Relaxed structures from a DFT study of the 180° domain wall on (11-20) in wurtzite Al0.667Gd0.333N

They can include metastable forms and reference structures, such as a clean host or a free molecule. Learned potentials proposed many of the starting structures, and made any amorphous part.

The alloy with the wall at one place (Al80Gd40N120), relaxed in r2SCAN+rVV10:
240
Lattice="10.3853 0 0 0 11.6454 0 -0.1337 2.6547 25.1348" pbc="T T T"
N 0.336 4.835 0.453
N 0.39 10.641 0.571
N 2.884 3.145 0.743
Gd 5.17 3.333 0.806
Al 2.237 4.958 0.811
Al 10.35 8.826 0.794
N 2.936 9.092 0.75
Al 2.28 10.835 0.791
Gd 7.781 10.775 0.804
Al 9.988 3.188 0.922
Al 7.582 5.105 0.912
Al 4.78 8.879 0.925
N 5.693 5.524 0.956
N 8.453 8.702 1.048
N 7.966 3.291 1.075
N 5.527 10.55 1.359
Gd 0.019 0.537 2.26
N 0.685 8.043 2.303
N 2.765 0.359 2.353
N 8.215 0.626 2.353
N 4.734 7.77 2.427
Al 2.558 8.051 2.41
Al 4.794 0.276 2.53
Al 2.353 2.385 2.454
N 8.209 5.757 2.546
Gd 0.037 5.895 2.491
Al 4.654 5.904 2.452
N 5.557 2.017 2.597
Al 7.495 2.291 2.617
N 0.455 2.749 2.579
N 2.714 5.746 2.573
Gd 7.225 7.709 2.553
N 5.602 4.779 3.718
Al 4.919 3.029 4.072
Al 7.551 4.895 4.063
Gd 7.497 11.111 4.128
Al 2.299 11.151 4.121
N 2.974 3.078 4.157
Gd 10.258 9.05 4.183
Gd 4.837 9.136 4.211
N 2.568 9.198 4.168
N 0.395 11.253 4.247
N 5.266 11.3 4.164
N 8.161 3.089 4.261
Al 10.111 3.174 4.33
Al 2.252 4.838 4.304
N 7.934 8.908 4.327
N 0.367 4.931 4.547
N 8 5.964 5.646
N 2.959 12.114 5.645
Gd 5.072 5.71 5.709
Al 4.855 12.175 5.704
Al 2.293 2.212 5.811
N 5.532 2.341 5.76
N 5.683 7.797 5.789
Al 7.605 7.862 5.839
Al 10.115 11.981 5.819
N 0.375 2.181 5.925
Al 7.53 2.218 5.869
Al 9.938 5.904 5.93
N 2.794 5.612 5.958
Gd 2.204 7.744 5.992
N 8.235 12.078 5.967
N 10.332 7.742 6.134
N 5.592 11.114 7.061
N 0.145 10.65 7.194
N 8.271 2.894 7.441
Al 4.806 3.121 7.389
Gd 2.387 10.782 7.401
Al 7.511 11.049 7.352
N 2.85 3.074 7.526
Al 10.123 3.118 7.534
Al 2.02 4.875 7.548
N 0.08 5.004 7.568
Al 9.85 8.864 7.609
Gd 5.315 8.971 7.575
N 5.462 4.826 7.689
N 7.909 8.982 7.659
Gd 7.692 5.028 7.801
N 3.047 8.625 7.862
N 5.548 2.247 8.8
Al 7.442 2.226 8.95
Gd 4.461 6.295 9.001
N 7.76 11.996 8.965
Gd 10.139 11.952 9.007
Gd 5.096 11.867 9.124
Al 2.293 2.21 9.195
N 0.419 2.47 9.204
N 2.144 5.994 9.239
N 0.188 8.07 9.215
Al 0.003 6.111 9.282
Al 2.046 7.987 9.283
N 2.705 11.951 9.324
N 8.405 6.299 9.488
Al 7.515 7.883 9.495
N 5.641 8.064 9.536
N 7.617 3.496 10.394
Gd 5.254 3.346 10.678
N 10.055 10.62 10.778
Gd 7.814 10.696 10.807
N 2.498 3.201 10.902
Al 0.535 3.304 10.92
Al 8.437 5.145 10.928
N 2.275 8.948 10.942
Al 2.998 10.815 10.92
N -0.007 5.103 10.999
Al 2.626 5.152 11.01
N 4.482 5.374 10.953
Al 0.293 8.884 10.97
N 7.447 8.562 11.241
Al 5.517 8.901 11.181
N 5.007 10.718 11.155
N 2.498 11.949 12.325
Gd 8.107 2.477 12.408
N 4.867 1.936 12.452
Al 2.95 2.143 12.469
N -0.027 2.493 12.548
Al 2.817 7.978 12.531
Gd 0.298 11.865 12.482
N 7.445 12.027 12.498
N 7.88 5.785 12.643
Al 8.284 7.708 12.621
N 10.162 7.867 12.572
Al 5.556 11.851 12.591
Al 0.345 6.026 12.665
N 2.268 6.06 12.677
Gd 5.561 6.217 12.658
N 4.68 8.279 12.725
N 2.174 8.838 14.034
N 7.449 8.562 14.067
N 2.462 3.098 14.166
Al 0.439 3.272 14.248
Al 0.346 8.786 14.207
Al 5.611 8.876 14.245
N 10.175 10.574 14.226
Gd 3.066 10.875 14.186
Gd 5.37 3.1 14.337
Al 2.847 5.008 14.261
N 10.201 5.101 14.291
Gd 7.896 10.784 14.263
Al 8.276 4.967 14.35
N 5.406 10.9 14.392
N 7.614 3.212 14.457
N 4.697 5.214 14.467
Gd 2.884 7.732 15.814
N 5.27 7.811 15.771
Al 2.919 2.232 15.924
N 10.065 2.535 15.869
N 2.207 5.662 15.925
N 7.475 5.702 15.948
Al 0.361 5.916 15.94
N 0.036 7.82 15.918
Gd 0.126 11.935 15.943
N 2.332 12.118 15.897
Al 8.174 2.333 16.02
Al 5.567 5.911 15.964
Gd 8.121 7.832 16.045
Al 5.694 11.964 16.094
N 4.878 2.062 16.227
N 7.696 12.039 16.197
N 2.218 3.255 17.322
Al 0.339 3.331 17.458
Al 2.924 4.972 17.532
N 5.031 11.029 17.539
Al 5.601 3.178 17.629
N 7.553 3.172 17.629
N 4.892 5.003 17.561
Al 8.123 4.977 17.587
N 10.05 5.136 17.562
Al 0.372 8.691 17.678
Gd 5.502 8.877 17.691
N 10.209 10.524 17.685
Gd 2.801 10.805 17.666
Al 8.268 10.894 17.7
N 2.254 8.617 17.774
N 7.716 9.075 18.061
Al 8.316 2.287 19.144
N 10.267 2.45 19.11
N 8 12.076 19.121
N 5.055 2.48 19.25
Al 0.326 5.883 19.221
Al 5.434 5.859 19.208
N 7.454 5.913 19.167
N 4.641 7.536 19.194
Gd 2.813 2.312 19.266
N 2.248 5.768 19.289
Al 2.787 7.675 19.287
N 10.159 7.752 19.311
Al 8.238 7.727 19.367
Gd 0.228 11.844 19.466
Gd 5.569 11.989 19.46
N 2.527 11.777 19.626
N 10.044 4.963 20.741
N 7.904 3.056 20.843
Al 8.171 4.975 20.752
N 2.276 8.815 20.798
Gd 8.037 10.546 20.777
Al 0.201 3.14 20.874
Al 0.347 8.735 20.947
Al 2.852 4.964 21.007
N 4.781 5.287 20.956
N 7.641 8.359 21.009
Gd 5.408 8.444 21.057
Al 2.902 10.657 21.066
N 2.11 3.161 21.226
N 10.189 10.543 21.245
N 4.796 10.565 21.162
Gd 5.642 3.18 21.253
N 7.214 11.891 22.306
N 7.529 5.817 22.381
N 4.514 13.258 22.426
Al 8.163 13.547 22.386
Al 2.678 13.509 22.529
N 10.126 13.523 22.534
Al 5.492 5.886 22.612
Al 8.177 7.652 22.62
N 10.179 7.921 22.615
Al 5.353 11.605 22.599
N 2.337 5.613 22.709
Al 0.384 11.559 22.709
N 2.258 11.583 22.694
Gd 0.138 5.699 22.822
Gd 2.773 7.783 22.767
N 4.976 7.592 23.11
N 7.207 2.544 23.87
N 4.962 4.727 24.013
Gd 7.992 10.631 24.117
Al 0.337 2.753 24.202
Al 2.92 4.748 24.23
N 7.533 8.447 24.239
Al 0.324 8.801 24.238
N 2.38 2.854 24.264
Gd 7.713 4.646 24.301
N -0.123 10.622 24.252
Al 2.838 10.713 24.305
N 4.993 10.688 24.305
Al 5.576 8.797 24.372
Gd 4.929 14.159 24.394
N 2.251 8.95 24.588
N 10.001 4.431 24.732

The alloy with the wall at one place (Al80Gd40N120), relaxed in r2SCAN+rVV10:
240
Lattice="10.3853 0 0 0 11.6454 0 -0.1337 2.6547 25.1348" pbc="T T T"
N 0.321 4.818 0.439
N 0.372 10.651 0.597
N 2.868 3.138 0.749
Gd 5.155 3.315 0.828
Al 2.223 4.953 0.807
Al 10.331 8.83 0.792
N 2.925 9.098 0.754
Al 2.266 10.84 0.811
Gd 7.769 10.791 0.84
Al 9.972 3.17 0.928
Al 7.559 5.095 0.91
N 5.668 5.502 0.944
Al 4.769 8.883 0.93
N 7.943 3.277 1.083
N 8.434 8.715 1.053
N 5.504 10.558 1.379
Gd 0.018 0.515 2.334
N 0.674 8.024 2.279
N 2.74 0.357 2.384
N 8.214 0.624 2.405
Al 4.641 5.897 2.447
N 4.733 7.76 2.416
Al 2.544 8.042 2.406
Al 2.337 2.383 2.466
N 8.189 5.75 2.536
Gd 0.016 5.881 2.48
Al 4.776 0.281 2.561
N 5.543 2.019 2.625
Al 7.48 2.287 2.64
N 0.434 2.735 2.585
N 2.7 5.741 2.558
Gd 7.216 7.707 2.561
N 5.588 4.789 3.732
Al 4.903 3.041 4.1
Al 7.534 4.905 4.067
N 2.562 9.19 4.14
N 2.958 3.079 4.164
Gd 10.252 9.025 4.157
Gd 4.83 9.147 4.188
Al 2.285 11.138 4.17
Gd 7.487 11.11 4.179
N 5.251 11.31 4.196
N 8.134 3.092 4.283
Al 10.088 3.173 4.339
Al 2.226 4.843 4.292
N 7.937 8.913 4.315
N 0.379 11.227 4.341
N 0.342 4.927 4.533
N 8.027 6.008 5.617
Gd 5.002 5.781 5.697
N 2.936 12.1 5.692
Al 4.831 12.175 5.738
Al 2.283 2.216 5.825
N 5.505 2.348 5.798
N 5.675 7.851 5.79
Al 7.591 7.897 5.843
N 0.361 2.189 5.915
Al 7.495 2.201 5.889
N 2.743 5.653 5.91
Al 9.977 5.925 5.93
Al 10.081 11.996 5.907
Gd 2.247 7.797 6.016
N 8.203 12.071 6.023
N 0.009 7.772 6.111
N 5.597 11.139 7.107
N 8.246 2.869 7.445
Al 4.811 3.189 7.423
N 0.054 10.729 7.368
Al 7.529 11.034 7.428
N 2.841 3.097 7.511
Al 10.096 3.095 7.508
Gd 2.298 10.837 7.497
Al 2.102 4.907 7.555
N 0.067 5.015 7.593
Al 9.913 8.858 7.588
Gd 5.268 9.004 7.602
N 7.973 8.951 7.591
N 5.404 4.937 7.658
Gd 7.653 5.005 7.676
N 3.025 8.698 7.921
N 5.658 2.386 8.859
Al 7.519 2.209 9.015
N 7.694 11.892 9.126
Gd 5.034 11.99 9.088
Al 2.171 2.322 9.181
N 0.299 2.389 9.174
N 2.472 5.835 9.174
N 0.276 7.936 9.194
Al 10.115 6.088 9.267
Gd 4.77 6.297 9.315
Al 2.171 7.753 9.311
Gd 10.055 11.807 9.317
N 2.702 12.176 9.261
Al 7.683 8.04 9.383
N 8.199 6.265 9.45
N 5.866 8.367 9.629
N 8.158 3.393 10.443
Al 10.1 3.363 10.696
N 2.597 3.238 10.843
Gd 4.896 3.208 10.76
N 0.897 10.417 10.773
Al 2.66 11.153 10.838
Al 2.055 5.055 10.908
N 0.164 5.174 10.902
Al 7.59 5.217 10.899
N 3.117 8.002 10.928
N 8.431 8.797 10.942
Al 10.286 8.78 10.899
N 5.719 5.216 11.019
Al 4.709 8.896 11.01
Gd 7.132 10.581 10.978
N 4.573 10.75 11.079
N 8.466 11.758 12.236
N 5.667 1.778 12.29
Gd 7.953 2.244 12.399
N 5.803 8.439 12.438
Al 2.123 2.402 12.47
N 0.161 2.518 12.483
Al 2.126 7.602 12.453
N 0.239 7.784 12.515
Al 7.681 7.911 12.473
Gd 0.272 11.739 12.488
Al 4.728 11.906 12.543
N 2.741 12.207 12.503
N 2.564 5.766 12.634
N 8.052 6.001 12.625
Al 10.018 5.998 12.564
Gd 4.876 6.362 12.702
N 2.358 8.675 13.964
N 7.734 8.795 14.141
Gd 5.323 3.024 14.234
Al 0.439 8.722 14.212
Al 5.799 9.005 14.188
Gd 8.009 10.934 14.226
N 2.349 3.084 14.251
Al 0.319 3.314 14.282
Al 2.802 4.913 14.318
N 10.096 5.107 14.286
N 0.051 10.548 14.325
Gd 2.864 10.812 14.33
N 5.308 10.97 14.285
N 7.566 3.212 14.435
Al 8.169 4.993 14.351
N 4.675 5.11 14.545
N 5.328 7.81 15.588
Gd 2.936 7.674 15.83
N 10.01 2.567 15.893
N 2.169 5.642 15.932
Al 0.334 5.909 15.924
Al 5.593 5.888 15.939
N 0.086 7.812 15.909
Al 2.893 2.241 15.964
Al 8.125 2.372 16.028
N 7.47 5.725 15.959
Gd 8.19 7.855 16.045
Gd 0.118 11.978 16.022
N 2.308 12.128 16.044
Al 5.66 11.985 16.062
N 4.861 2.082 16.197
N 7.662 12.077 16.199
N 2.194 3.271 17.352
Al 0.313 3.355 17.479
Al 2.904 4.979 17.549
N 5.042 11.011 17.508
Al 5.571 3.199 17.612
N 7.519 3.198 17.639
N 4.873 5.033 17.563
Al 8.105 4.997 17.595
N 10.029 5.156 17.568
Gd 5.512 8.855 17.586
Al 0.38 8.697 17.675
N 10.171 10.516 17.706
Al 8.232 10.902 17.703
N 2.249 8.615 17.756
Gd 2.812 10.787 17.75
N 7.69 9.08 18.053
N 10.238 2.462 19.119
N 4.639 7.569 19.133
N 7.976 12.088 19.122
Al 8.287 2.303 19.152
N 5.034 2.483 19.236
Al 0.309 5.899 19.227
Al 5.423 5.883 19.201
N 7.44 5.93 19.172
Gd 2.792 2.317 19.283
N 2.233 5.788 19.293
Al 2.783 7.686 19.277
N 10.144 7.766 19.305
Al 8.22 7.742 19.367
Gd 5.568 11.996 19.443
Gd 0.205 11.855 19.475
N 2.498 11.795 19.665
N 10.028 4.975 20.747
Al 8.155 4.99 20.758
N 2.272 8.828 20.785
Gd 8.027 10.561 20.789
N 7.877 3.07 20.853
Al 0.184 3.152 20.887
N 4.763 5.316 20.945
Al 0.336 8.747 20.944
Al 2.834 4.981 21.012
N 7.623 8.377 21.006
Gd 5.388 8.467 21.022
Al 2.89 10.674 21.09
N 2.095 3.177 21.237
Gd 5.613 3.197 21.246
N 4.785 10.589 21.156
N 10.181 10.554 21.247
N 7.199 11.905 22.309
N 7.512 5.833 22.379
N 4.499 13.276 22.434
Al 8.144 13.56 22.401
Al 2.662 13.522 22.545
N 10.11 13.533 22.543
Al 5.479 5.907 22.607
Al 8.158 7.667 22.618
N 10.163 7.934 22.608
Al 5.34 11.621 22.601
N 2.323 5.625 22.715
Al 0.367 11.568 22.717
N 2.243 11.593 22.71
Gd 0.123 5.714 22.835
Gd 2.76 7.795 22.764
N 4.963 7.62 23.076
N 7.197 2.545 23.894
N 4.95 4.739 24.007
Gd 7.963 10.643 24.13
Al 0.317 2.76 24.223
Al 2.904 4.755 24.235
N 7.517 8.451 24.24
Al 0.305 8.805 24.239
N 2.363 2.861 24.278
Gd 7.695 4.655 24.297
N 10.236 10.627 24.251
Al 2.826 10.717 24.314
N 4.982 10.695 24.305
Al 5.56 8.797 24.366
Gd 4.92 14.17 24.406
N 2.232 8.953 24.585
N 9.977 4.434 24.727

The alloy with the wall at one place (Al80Gd40N120), relaxed in r2SCAN+rVV10:
240
Lattice="10.3853 0 0 0 11.6454 0 -0.1337 2.6547 25.1348" pbc="T T T"
N 0.323 4.824 0.439
N 0.375 10.648 0.59
N 2.869 3.139 0.746
N 2.928 9.1 0.746
Gd 5.155 3.318 0.825
Al 2.225 4.956 0.807
Al 10.332 8.827 0.78
Al 2.268 10.841 0.806
Gd 7.763 10.778 0.843
Al 9.972 3.177 0.928
Al 7.561 5.097 0.917
Al 4.769 8.88 0.929
N 5.669 5.505 0.955
N 8.436 8.704 1.04
N 7.945 3.28 1.083
N 5.503 10.555 1.386
Gd 0.013 0.525 2.308
N 0.678 8.025 2.271
N 2.747 0.359 2.378
N 8.21 0.628 2.395
N 4.729 7.763 2.422
Al 2.549 8.051 2.401
Al 2.34 2.384 2.464
N 8.191 5.75 2.544
Gd 0.019 5.883 2.482
Al 4.64 5.898 2.457
Al 4.785 0.284 2.568
N 5.541 2.027 2.629
Al 7.479 2.291 2.64
N 0.437 2.74 2.583
N 2.701 5.737 2.56
Gd 7.217 7.705 2.554
N 5.586 4.797 3.749
Al 4.902 3.047 4.107
Al 7.533 4.907 4.074
Gd 10.26 9.029 4.149
N 2.564 9.201 4.133
N 2.958 3.076 4.164
Gd 4.836 9.154 4.195
Al 2.28 11.146 4.152
Gd 7.509 11.114 4.177
N 5.276 11.315 4.205
N 8.135 3.091 4.283
Al 10.09 3.172 4.337
Al 2.229 4.838 4.291
N 7.944 8.913 4.309
N 0.371 11.237 4.313
N 0.345 4.924 4.534
N 8.026 6.008 5.623
Gd 5.009 5.794 5.717
N 2.943 12.102 5.673
Al 4.839 12.18 5.744
Al 2.284 2.215 5.827
N 5.505 2.354 5.809
N 5.69 7.868 5.804
Al 7.603 7.899 5.841
N 0.36 2.186 5.917
Al 7.494 2.208 5.889
N 2.752 5.641 5.907
Al 9.978 5.917 5.931
Al 10.091 11.993 5.888
Gd 2.251 7.783 5.991
N 8.208 12.074 6.034
N 0.01 7.762 6.1
N 5.578 11.147 7.141
N 0.098 10.702 7.312
N 8.235 2.882 7.444
Al 4.808 3.197 7.437
Al 7.515 11.059 7.439
N 2.837 3.086 7.519
Al 10.087 3.101 7.51
Gd 2.341 10.814 7.459
Al 2.115 4.896 7.554
N 0.075 5.011 7.592
Al 9.931 8.847 7.575
Gd 5.302 9.004 7.634
N 7.991 8.955 7.608
N 5.391 4.95 7.686
Gd 7.642 5.013 7.681
N 3.055 8.668 7.883
N 5.643 2.397 8.886
Al 7.511 2.224 9.017
N 7.728 11.919 9.135
Gd 4.993 12.012 9.129
Al 2.138 2.319 9.191
N 0.269 2.393 9.179
N 2.488 5.809 9.174
N 0.307 7.917 9.183
Gd 10.102 11.802 9.23
N 2.657 12.159 9.24
Al 10.131 6.067 9.268
Al 2.2 7.727 9.274
Gd 4.784 6.353 9.354
Al 7.731 8.022 9.403
N 8.216 6.25 9.456
N 5.927 8.428 9.7
N 8.125 3.384 10.458
Gd 4.832 3.285 10.75
Al 10.056 3.341 10.731
N 3.19 7.988 10.846
N 0.839 10.433 10.758
Al 2.595 11.162 10.838
N 2.534 3.206 10.861
Al 2.049 5.036 10.896
N 0.161 5.157 10.911
Al 7.599 5.219 10.917
Al -0.042 8.754 10.894
Gd 7.141 10.508 10.893
N 5.722 5.282 11.045
N 8.496 8.76 10.963
Al 4.744 8.926 11.081
N 4.54 10.768 11.098
N 5.515 1.817 12.29
Gd 7.758 2.161 12.354
Al 2.27 7.642 12.426
N 8.233 11.654 12.415
Al 2.042 2.383 12.523
N 0.047 2.474 12.523
N 0.406 7.784 12.539
Al 7.757 7.907 12.529
Gd 0.066 11.698 12.467
N 2.618 12.192 12.473
N 2.623 5.756 12.602
N 8.114 5.989 12.637
Al 10.065 5.985 12.584
N 5.954 8.585 12.581
Al 4.603 11.921 12.562
Gd 4.885 6.395 12.786
N 3.185 8.644 13.72
N 8.395 8.624 14.107
Al 4.977 9.022 14.116
N 2.685 3.084 14.168
Gd 5.041 3.058 14.178
Al 9.891 3.31 14.246
Al 2.08 4.853 14.169
N 0.138 5.071 14.22
Al 10.247 8.679 14.152
Gd 7.508 10.675 14.185
Al 7.502 5.085 14.285
N 0.328 10.467 14.264
Gd 2.605 10.833 14.278
N 5.103 11.023 14.325
N 7.899 3.241 14.352
N 5.608 5.129 14.387
N 5.263 7.843 15.616
Gd 2.739 7.743 15.776
Al 2.822 2.269 15.927
N 2.265 5.658 15.887
N 0.161 7.786 15.928
Gd -0.043 11.909 15.924
Al 8.076 2.333 16.046
N 9.955 2.518 15.956
Al 0.355 5.88 15.956
Al 5.659 5.978 16.007
N 2.171 12.192 16.041
N 7.567 5.808 16.057
Gd 8.219 7.882 16.148
Al 5.546 12.024 16.054
N 7.604 12.014 16.096
N 4.855 2.128 16.193
N 2.185 3.307 17.333
Al 0.312 3.322 17.48
Al 2.928 5 17.527
N 4.887 5.055 17.542
N 5.002 11.059 17.52
Al 5.556 3.217 17.604
N 7.498 3.202 17.63
Al 8.141 4.993 17.624
N 10.064 5.13 17.584
Gd 5.424 8.884 17.604
N 10.087 10.474 17.646
Al 0.402 8.701 17.701
Gd 2.783 10.85 17.694
Al 8.155 10.89 17.685
N 2.269 8.658 17.789
N 7.594 9.112 18.146
Al 8.28 2.31 19.149
N 10.236 2.455 19.135
N 7.951 12.108 19.076
N 5.007 2.506 19.228
Al 0.322 5.892 19.238
Al 5.43 5.884 19.212
N 7.449 5.92 19.199
N 4.642 7.563 19.167
Gd 2.765 2.324 19.259
N 2.243 5.799 19.291
Al 2.789 7.696 19.295
N 10.128 7.763 19.298
Al 8.196 7.74 19.398
Gd 0.181 11.838 19.406
Gd 5.542 12.015 19.453
N 2.475 11.795 19.645
Gd 8.017 10.558 20.744
Al 8.159 4.984 20.777
N 10.033 4.97 20.756
N 2.257 8.825 20.799
Al 0.19 3.142 20.896
N 7.864 3.069 20.851
Al 2.839 4.982 21.011
N 4.768 5.315 20.953
N 7.633 8.38 21.041
Gd 5.399 8.475 21.038
Al 0.327 8.751 20.95
Al 2.872 10.673 21.072
N 2.104 3.177 21.23
Gd 5.6 3.196 21.24
N 4.766 10.588 21.151
N 10.175 10.568 21.212
N 7.193 11.898 22.275
N 7.523 5.828 22.401
N 4.5 13.271 22.433
Al 8.138 13.553 22.391
Al 2.664 13.52 22.536
N 10.106 13.539 22.538
Al 5.487 5.904 22.615
Al 8.163 7.665 22.643
N 10.165 7.937 22.612
Al 5.335 11.615 22.592
N 2.325 5.624 22.715
Al 0.363 11.574 22.693
N 2.238 11.595 22.697
Gd 0.126 5.715 22.842
Gd 2.765 7.793 22.768
N 4.969 7.615 23.09
N 7.201 14.168 23.898
N 4.954 4.73 24.01
Gd 7.964 10.646 24.109
Al 0.318 2.757 24.218
Al 2.907 4.752 24.233
Al 0.309 8.811 24.238
N 10.238 10.632 24.233
N 2.364 2.859 24.273
Gd 7.696 4.637 24.31
N 7.521 8.457 24.256
Al 2.821 10.722 24.305
N 4.988 10.695 24.303
Al 5.563 8.798 24.376
Gd 4.918 14.16 24.406
N 2.234 8.957 24.585
N 9.981 4.432 24.733
